Relaxed point defects in Cu2CdSiTe2Se2 (Fmm2)

Each is one defect in a periodic cell, named by the atoms that it adds and removes. Nearby atoms may have rearranged, and its site needn't be the most stable one. Unless it was free, the lattice is the bulk crystal's, which may come from another functional.

Si in place of one Te atom (Cd6Cu12Se12Si7Te11, charge -2), loosely relaxed in r2SCAN+rVV10:
48
Lattice="-4.1736 8.4191 5.6345 -4.1736 8.4191 -5.6345 -8.3473 -8.4191 0" pbc="T T T"
Se -10.157 0.039 -4.518
Se -10.666 4.175 -4.486
Se -6.541 8.471 -4.5
Se -6.068 4.218 -4.442
Cd -12.52 0.062 -3.204
Si -8.349 -0.046 -3.057
Si -12.521 4.22 -3.082
Cd -8.396 4.217 -3.056
Si -4.185 4.235 -3.069
Si -8.365 8.402 -3.057
Te -8.354 -2.02 -1.517
Te -8.346 1.919 -1.462
Te -12.524 2.278 -1.473
Te -12.526 6.151 -1.451
Te -4.148 6.219 -1.5
Te -8.308 10.357 -1.453
Te -4.173 2.312 -1.432
Te -8.353 6.482 -1.421
Cu -1.941 2.1 -0.186
Cu -10.413 -2.084 -0.003
Cu -6.299 -2.128 -0.023
Cu -2.072 -2.077 -0.003
Cu -10.443 2.094 0.001
Cu -6.271 2.099 0.002
Cu -14.644 6.324 -0.001
Cu -10.453 6.287 0.018
Cu -6.223 6.359 -0.015
Cu -10.401 10.532 -0.004
Cu -6.24 10.538 0.046
Se -10.197 -4.231 1.142
Se -10.706 0.005 1.194
Se -6.064 -0.028 1.185
Se -10.208 4.191 1.209
Se -6.468 4.234 1.161
Se -10.643 8.419 1.188
Se -5.987 8.429 1.218
Se -6.492 12.658 1.217
Cd -8.422 0.014 2.55
Si -8.34 4.225 2.552
Cd -4.142 4.234 2.569
Cd -8.29 8.463 2.553
Si -12.509 0.217 2.771
Cd -12.544 3.804 2.829
Te -8.31 2.295 4.176
Te -8.341 6.167 4.178
Te -4.178 6.484 4.16
Si -12.507 1.828 4.355
Cu -10.542 2.088 5.414

Si in place of one Te atom (Cd6Cu12Se12Si7Te11, charge -1, atomic moments summing to 0.6 μB), loosely relaxed in r2SCAN+rVV10:
48
Lattice="-4.1736 8.4191 5.6345 -4.1736 8.4191 -5.6345 -8.3473 -8.4191 0" pbc="T T T"
Se -10.179 0.009 -4.475
Se -10.67 4.2 -4.451
Se -6.495 8.451 -4.486
Se -6.049 4.194 -4.445
Cd -12.513 0.03 -3.117
Si -8.338 -0.026 -3.051
Cd -8.365 4.212 -3.051
Si -4.164 4.222 -3.072
Si -8.349 8.416 -3.068
Si -12.515 4.222 -3.038
Te -8.352 -1.995 -1.508
Te -4.149 6.176 -1.467
Te -8.377 10.367 -1.473
Te -8.311 1.926 -1.445
Te -12.527 2.274 -1.437
Te -4.049 2.283 -1.439
Te -12.512 6.166 -1.436
Te -8.328 6.491 -1.442
Cu -6.493 -6.328 -0.074
Cu -1.848 2.128 -0.079
Cu -10.51 10.533 -0.051
Cu -10.407 -2.07 0
Cu -6.291 -2.121 -0.027
Cu -10.415 2.119 0.002
Cu -6.187 2.086 -0.045
Cu -14.636 6.321 -0.004
Cu -10.419 6.323 0.002
Cu -6.228 6.328 0.002
Cu -6.302 10.519 0.006
Cu -10.405 14.738 0.001
Se -10.176 -4.207 1.168
Se -10.7 0.024 1.189
Se -6.039 -0.022 1.169
Se -10.218 4.226 1.188
Se -6.49 4.192 1.157
Se -10.649 8.44 1.181
Se -6.012 8.42 1.201
Se -6.499 12.645 1.176
Cd -8.389 -0.004 2.531
Si -8.367 4.21 2.556
Cd -4.166 4.239 2.553
Cd -8.321 8.426 2.558
Si -12.53 0.162 2.706
Cd -12.559 3.91 2.732
Si -12.498 1.896 4.215
Te -8.465 2.264 4.178
Te -8.333 6.144 4.19
Te -4.17 6.491 4.159

Si in place of one Cu atom (Cd6Cu11Se12Si7Te12, charge +3), relaxed in r2SCAN+rVV10:
48
Lattice="-4.1736 8.4191 5.6345 -4.1736 8.4191 -5.6345 -8.3473 -8.4191 0" pbc="T T T"
Se -10.245 0.077 -4.458
Se -5.956 4.216 -4.472
Se -6.579 8.397 -4.488
Se -10.608 4.126 -4.449
Si -8.248 0.087 -3.009
Si -12.621 4.125 -3.019
Si -4.123 4.22 -3.044
Cd -8.161 4.254 -3.013
Si -8.399 8.408 -3.043
Cd -4.379 8.375 -3.03
Te -4.135 2.267 -1.456
Te -12.477 6.084 -1.451
Te -8.381 10.369 -1.462
Te -8.373 -1.875 -1.444
Te -8.303 1.994 -1.413
Te -12.555 2.211 -1.433
Te -4.149 6.139 -1.428
Te -8.364 6.497 -1.418
Cu -6.258 -2.179 -0.052
Cu -10.446 2.097 -0.051
Cu -14.604 6.38 -0.054
Cu -10.432 -2.078 0.016
Cu -6.206 2.067 0.023
Cu -10.434 6.284 0.023
Cu -6.265 6.305 0
Cu -6.312 10.539 -0.002
Cu -10.442 14.721 0
Cu -2.125 2.112 0.086
Cu -10.399 10.513 0.081
Se -6.469 12.676 1.145
Se -10.225 -4.195 1.169
Se -6.069 -0.067 1.169
Se -10.653 0.032 1.168
Se -10.234 4.162 1.163
Se -6.527 4.183 1.181
Se -10.649 8.401 1.167
Se -6.009 8.428 1.171
Cd -8.371 -0.122 2.521
Si -8.392 4.274 2.542
Cd -12.526 4.357 2.501
Si -4.153 8.363 2.542
Cd -4.213 4.222 2.566
Cd -8.329 8.428 2.56
Te -12.604 1.991 4.178
Te -8.275 2.24 4.195
Te -8.332 6.153 4.182
Te -4.185 6.492 4.194
Si -10.442 2.1 5.55

Si in place of one Cd atom (Cd5Cu12Se12Si7Te12, charge +2), loosely relaxed in r2SCAN+rVV10:
48
Lattice="-4.1736 8.4191 5.6345 -4.1736 8.4191 -5.6345 -8.3473 -8.4191 0" pbc="T T T"
Se -10.681 4.205 -4.482
Se -6.027 4.201 -4.483
Se -10.457 -0.018 -4.356
Se -6.251 8.429 -4.39
Si -12.556 4.209 -3.128
Cd -8.359 4.223 -3.084
Si -4.147 4.223 -3.141
Si -12.505 0.008 -3.033
Si -8.393 0.01 -2.954
Si -8.282 8.42 -2.988
Te -4.155 6.298 -1.552
Te -12.492 2.137 -1.55
Te -8.361 -1.958 -1.417
Te -8.331 1.978 -1.414
Te -4.162 2.358 -1.432
Te -12.525 6.082 -1.422
Te -8.337 6.469 -1.427
Te -8.325 10.367 -1.417
Cu -6.294 -6.349 0
Cu -10.469 -2.08 -0.012
Cu -6.26 -2.103 0
Cu -2.068 -2.074 0.001
Cu -10.449 2.087 -0.002
Cu -6.239 2.108 0.023
Cu -2.044 2.082 -0.019
Cu -14.658 6.342 -0.018
Cu -10.437 6.327 0.01
Cu -6.225 6.356 -0.022
Cu -10.448 10.508 0.001
Cu -6.199 10.484 -0.042
Se -10.255 -4.22 1.143
Se -6.456 12.625 1.12
Se -10.646 0.001 1.197
Se -5.898 -0.006 1.156
Se -10.199 4.208 1.166
Se -6.495 4.227 1.16
Se -10.788 8.422 1.188
Se -6.046 8.422 1.204
Cd -12.51 4.227 2.545
Si -12.521 0.006 2.573
Cd -8.283 -0.04 2.559
Si -8.345 4.209 2.588
Cd -4.214 4.196 2.569
Cd -8.397 8.466 2.577
Te -12.507 1.959 4.141
Te -4.186 6.476 4.147
Te -8.353 2.244 4.194
Te -8.341 6.173 4.196

Si in place of one Cd atom (Cd5Cu12Se12Si7Te12, charge +1, atomic moments summing to 0.6 μB), relaxed in r2SCAN+rVV10:
48
Lattice="-4.1736 8.4191 5.6345 -4.1736 8.4191 -5.6345 -8.3473 -8.4191 0" pbc="T T T"
Cu -6.257 6.367 -5.6
Se -10.674 4.201 -4.471
Se -6.028 4.216 -4.467
Se -10.205 -0.007 -4.365
Se -6.477 8.44 -4.366
Si -12.506 -0.004 -3.252
Si -12.545 4.171 -3.109
Cd -8.356 4.212 -3.074
Si -4.154 4.245 -3.114
Si -8.276 0.003 -3.008
Si -8.419 8.432 -3.021
Te -12.505 2.078 -1.591
Te -4.168 6.341 -1.594
Te -8.355 6.48 -1.45
Te -8.357 -1.952 -1.439
Te -8.329 1.954 -1.431
Te -4.17 2.373 -1.417
Te -12.505 6.048 -1.412
Te -8.332 10.377 -1.437
Cu -6.234 6.365 -0.05
Cu -10.489 -2.07 -0.042
Cu -6.275 -2.109 -0.004
Cu -10.467 2.069 -0.03
Cu -6.257 2.122 0.018
Cu -2.079 2.079 0.012
Cu -14.608 6.348 0.011
Cu -10.417 6.313 0.014
Cu -14.597 10.491 0.017
Cu -10.424 10.53 -0.001
Cu -6.199 10.478 -0.047
Se -10.242 -4.202 1.146
Se -6.462 12.619 1.134
Se -10.669 -0.003 1.202
Se -6.061 -0.004 1.174
Se -10.204 4.182 1.166
Se -6.491 4.247 1.16
Se -10.633 8.425 1.188
Se -6.032 8.415 1.21
Cd -8.368 -0.058 2.609
Cd -12.512 4.201 2.566
Si -8.346 4.213 2.585
Cd -4.202 4.229 2.578
Si -4.175 8.424 2.606
Cd -8.332 8.471 2.622
Te -12.506 1.944 4.202
Te -8.336 2.254 4.194
Te -8.34 6.162 4.208
Te -4.174 6.49 4.206

Cd in place of one Cu atom (Cd13Cu23Se24Si12Te24, charge +1), relaxed in r2SCAN+rVV10:
96
Lattice="0 -12.6287 5.6345 8.3473 0 -11.2691 8.3473 0 11.2691" pbc="T T T"
Si 8.345 -4.209 -8.674
Cd 8.246 -0.023 -8.627
Te 8.342 -6.151 -7.066
Te 8.349 -2.293 -7.039
Cu 6.257 -6.308 -5.629
Cu 6.248 -2.108 -5.628
Cu 10.44 -2.096 -5.62
Se 6.522 -0.001 -4.474
Se 6.504 -8.409 -4.449
Se 6.012 -4.21 -4.446
Se 10.678 -4.188 -4.44
Se 10.224 -8.258 -4.321
Cd 4.178 -0.101 -3.157
Cd 8.342 -4.2 -3.079
Cd 12.517 -0.003 -3.073
Si 8.307 -8.389 -2.996
Si 4.165 -4.224 -3.044
Si 12.528 -4.197 -3.036
Si 8.351 -0.001 -3.038
Te 8.356 -10.351 -1.427
Te 8.337 -6.447 -1.414
Te 4.171 -6.159 -1.437
Te 12.519 -6.117 -1.407
Te 4.181 -2.283 -1.437
Te 12.515 -2.254 -1.434
Te 8.345 -1.941 -1.439
Cu 6.263 -10.52 0.001
Cu 10.432 -10.519 0.022
Cu 6.252 -6.302 0.01
Cu 10.43 -6.307 0.015
Cu 14.612 -6.309 0.013
Cu 2.081 -2.176 -0.031
Cu 6.265 -2.11 0.001
Cu 10.428 -2.103 0.006
Cu 14.601 -2.109 0.001
Se 10.194 -12.626 1.186
Se 2.331 -8.43 1.168
Se 6.029 -8.407 1.163
Se 10.673 -8.412 1.183
Se 14.343 -8.422 1.164
Se 1.848 -4.242 1.193
Se 6.496 -4.206 1.189
Se 10.188 -4.205 1.187
Se 14.851 -4.206 1.186
Se 6.014 -0.015 1.188
Se 10.666 0 1.181
Se 14.344 -0.015 1.193
Se 2.296 -0.172 1.303
Si 4.185 -8.379 2.552
Cd 8.352 -8.417 2.562
Si 12.513 -8.413 2.599
Cd 4.176 -4.216 2.555
Si 8.344 -4.209 2.596
Cd 12.516 -4.217 2.556
Si 4.208 -0.032 2.635
Cd 8.354 -0.006 2.571
Si 12.496 -0.006 2.604
Te 4.381 -10.401 4.057
Te 8.371 -10.683 4.195
Te 12.495 -10.365 4.191
Te 4.187 -6.481 4.201
Te 12.522 -6.473 4.199
Te 8.352 -6.157 4.192
Te 8.35 -2.268 4.198
Te 4.18 -1.973 4.219
Te 12.517 -1.955 4.191
Cd 2.088 -10.526 5.589
Cu 2.099 -6.257 5.615
Cu 6.273 -6.31 5.638
Cu 10.435 -6.312 5.638
Cu 6.268 -2.12 5.634
Cu 10.436 -2.108 5.633
Cu 6.331 -10.532 5.706
Cu 10.435 -10.517 5.657
Cu 14.526 -10.521 5.71
Se 6.52 -8.409 6.824
Se 10.198 -8.414 6.821
Se 6.025 -4.215 6.824
Se 10.67 -4.208 6.815
Se 6.49 -0.018 6.794
Se 10.181 0.001 6.803
Si 8.365 -8.417 8.24
Cd 12.514 -8.423 8.204
Cd 8.353 -4.222 8.188
Si 8.329 -0.049 8.191
Cd 4.278 -8.392 8.285
Te 4.162 -10.7 9.842
Te 12.525 -10.685 9.831
Te 8.341 -10.368 9.829
Te 8.344 -6.471 9.834
Te 8.336 -1.955 9.828
Cu 6.258 -10.529 11.271
Cu 10.432 -10.527 11.258
Cu 10.432 -6.325 11.264
Cd 8.336 -8.33 13.753
Te 8.136 -10.658 15.336

One Cu vacancy (Cd12Cu23Se24Si12Te24, charge -1), relaxed in r2SCAN+rVV10:
95
Lattice="0 -12.6287 5.6345 8.3473 0 -11.2691 8.3473 0 11.2691" pbc="T T T"
Si 8.341 -4.212 -8.669
Te 8.36 -6.157 -7.075
Te 8.347 -2.239 -7.093
Cu 6.268 -6.32 -5.639
Cu 10.436 -6.318 -5.58
Cu 6.267 -2.099 -5.63
Cu 10.431 -2.099 -5.636
Se 10.124 -8.453 -4.511
Se 6.025 -4.212 -4.46
Se 6.491 -8.423 -4.448
Se 10.682 -4.197 -4.446
Cd 8.45 -12.607 -3.133
Si 8.363 -8.391 -3.058
Cd 8.349 -4.213 -3.073
Si 4.18 -4.196 -3.044
Si 12.524 -4.217 -3.032
Te 8.342 -10.358 -1.46
Te 12.524 -6.188 -1.459
Te 8.337 -6.465 -1.426
Te 4.168 -6.146 -1.443
Te 4.161 -2.256 -1.442
Te 12.531 -2.27 -1.43
Te 8.346 -1.942 -1.447
Cu 6.262 -10.526 -0.003
Cu 10.432 -10.529 -0.013
Cu 2.087 -6.32 0.006
Cu 6.25 -6.314 0.009
Cu 10.441 -6.318 -0.003
Cu 6.255 -2.099 -0.005
Cu 10.433 -2.106 -0.001
Cu 14.625 -2.097 0.005
Cu 2.085 -2.086 0.054
Se 6.474 -12.624 1.202
Se 10.186 -12.624 1.189
Se 2.337 -8.415 1.197
Se 6.024 -8.423 1.187
Se 10.685 -8.428 1.181
Se 14.398 -8.422 1.206
Se 1.835 -4.214 1.183
Se 6.498 -4.202 1.181
Se 10.194 -4.212 1.184
Se 14.845 -4.211 1.181
Se 10.686 0 1.178
Cd 8.346 -0.001 2.548
Si 8.333 -12.618 2.591
Cd 12.52 -12.627 2.567
Cd 4.157 -12.538 2.64
Si 4.186 -8.457 2.621
Cd 8.35 -8.423 2.555
Si 12.534 -8.427 2.59
Cd 4.166 -4.207 2.566
Si 8.343 -4.206 2.592
Cd 12.526 -4.203 2.564
Si 4.157 -0.023 2.578
Te 8.318 -10.682 4.204
Te 12.554 -10.362 4.207
Te 4.162 -6.473 4.189
Te 12.523 -6.475 4.189
Te 8.341 -6.153 4.192
Te 8.353 -2.264 4.198
Te 4.183 -1.949 4.206
Te 12.525 -1.933 4.192
Te 3.987 -10.304 4.286
Cu 6.165 -10.527 5.573
Cu 10.435 -10.528 5.619
Cu 14.712 -10.527 5.574
Cu 6.249 -6.32 5.634
Cu 10.433 -6.319 5.633
Cu 6.266 -2.104 5.645
Cu 10.439 -2.102 5.64
Se 2.397 -12.586 6.759
Se 6.03 -12.627 6.821
Se 14.395 -12.616 6.816
Se 6.477 -8.434 6.808
Se 10.182 -8.426 6.814
Se 6.022 -4.215 6.823
Se 10.682 -4.213 6.81
Se 10.185 -0.008 6.831
Cd 4.074 -8.448 8.127
Si 12.543 -12.62 8.216
Si 8.323 -8.428 8.215
Cd 12.52 -8.412 8.187
Cd 8.352 -4.214 8.201
Te 4.179 -10.688 9.812
Te 12.514 -10.681 9.827
Te 8.352 -10.366 9.828
Te 8.349 -6.489 9.828
Te 8.36 -1.946 9.821
Cu 6.259 -10.521 11.268
Cu 10.433 -10.523 11.288
Cu 6.258 -6.319 11.27
Se 6.492 -12.626 12.455
Si 8.332 -12.588 13.887
Cd 8.367 -8.505 13.912
Te 8.538 -10.744 15.552

Cu in place of one Cd atom (Cd11Cu25Se24Si12Te24, charge -1), relaxed in r2SCAN+rVV10:
96
Lattice="0 -12.6287 5.6345 8.3473 0 -11.2691 8.3473 0 11.2691" pbc="T T T"
Si 8.346 -4.122 -8.659
Te 8.348 -2.085 -7.2
Te 8.346 -6.095 -7.076
Cu 6.32 -2.094 -5.674
Cu 10.377 -2.092 -5.678
Cu 6.265 -6.306 -5.63
Cu 10.428 -6.308 -5.628
Se 6.511 -8.417 -4.46
Se 10.182 -8.426 -4.463
Se 6.03 -4.189 -4.461
Se 10.665 -4.187 -4.464
Cu 8.333 -12.622 -3.057
Cd 8.348 -4.243 -3.065
Si 8.347 -8.494 -3.025
Si 4.182 -4.189 -3.046
Si 12.512 -4.188 -3.046
Si 8.347 -0.002 -3.048
Te 8.345 -10.53 -1.567
Te 4.176 -6.145 -1.45
Te 12.52 -6.145 -1.451
Te 8.349 -6.52 -1.441
Te 4.155 -2.253 -1.426
Te 12.541 -2.252 -1.425
Te 8.348 -1.954 -1.444
Cu 6.319 -10.514 -0.045
Cu 10.373 -10.514 -0.046
Cu 2.09 -6.31 0.003
Cu 6.262 -6.319 -0.001
Cu 10.435 -6.316 -0.004
Cu 14.606 -6.309 0.007
Cu 2.079 -2.059 0.05
Cu 6.257 -2.1 0
Cu 10.44 -2.1 0.002
Cu 14.618 -2.042 0.049
Se 6.505 -12.62 1.177
Se 10.19 -12.619 1.178
Se 2.33 -8.42 1.177
Se 6.025 -8.431 1.176
Se 10.669 -8.428 1.171
Se 14.365 -8.422 1.179
Se 1.84 -4.202 1.18
Se 6.499 -4.21 1.179
Se 10.199 -4.21 1.184
Se 14.857 -4.193 1.172
Se 5.973 -0.001 1.188
Se 2.159 -0.001 1.3
Cd 4.188 -12.626 2.555
Cd 12.509 -12.626 2.554
Si 4.176 -8.433 2.593
Cd 8.35 -8.43 2.55
Si 12.516 -8.432 2.59
Cd 4.162 -4.195 2.563
Si 8.348 -4.205 2.585
Cd 12.542 -4.193 2.56
Te 8.348 -10.688 4.201
Te 4.151 -10.373 4.21
Te 12.545 -10.369 4.207
Te 4.17 -6.477 4.187
Te 12.524 -6.476 4.185
Te 8.348 -6.154 4.187
Te 8.349 -2.254 4.18
Te 4.162 -1.933 4.197
Te 12.537 -1.933 4.195
Cu 6.251 -10.526 5.637
Cu 10.446 -10.525 5.634
Cu 6.259 -6.315 5.631
Cu 10.437 -6.315 5.633
Cu 6.259 -2.106 5.626
Cu 10.44 -2.105 5.624
Cu 2.071 -10.576 5.68
Cu 14.632 -10.555 5.672
Se 10.722 -12.626 6.82
Se 6.493 -8.418 6.819
Se 10.2 -8.42 6.82
Se 6.017 -4.209 6.814
Se 10.679 -4.206 6.811
Se 6.499 -0.001 6.809
Se 10.197 -0.002 6.812
Se 14.534 -12.614 6.93
Si 4.086 -12.625 8.208
Cd 8.348 -12.626 8.153
Si 12.607 -12.622 8.207
Cd 4.147 -8.428 8.196
Si 8.346 -8.418 8.222
Cd 12.545 -8.428 8.197
Cd 8.35 -4.19 8.197
Te 4.159 -10.688 9.831
Te 12.533 -10.688 9.832
Te 8.346 -10.37 9.815
Te 8.348 -6.473 9.825
Te 8.348 -1.928 9.83
Cu 6.257 -10.527 11.259
Cu 10.436 -10.527 11.261
Cd 8.348 -8.379 13.846
Si 8.347 -12.621 13.857
Te 8.353 -10.672 15.447
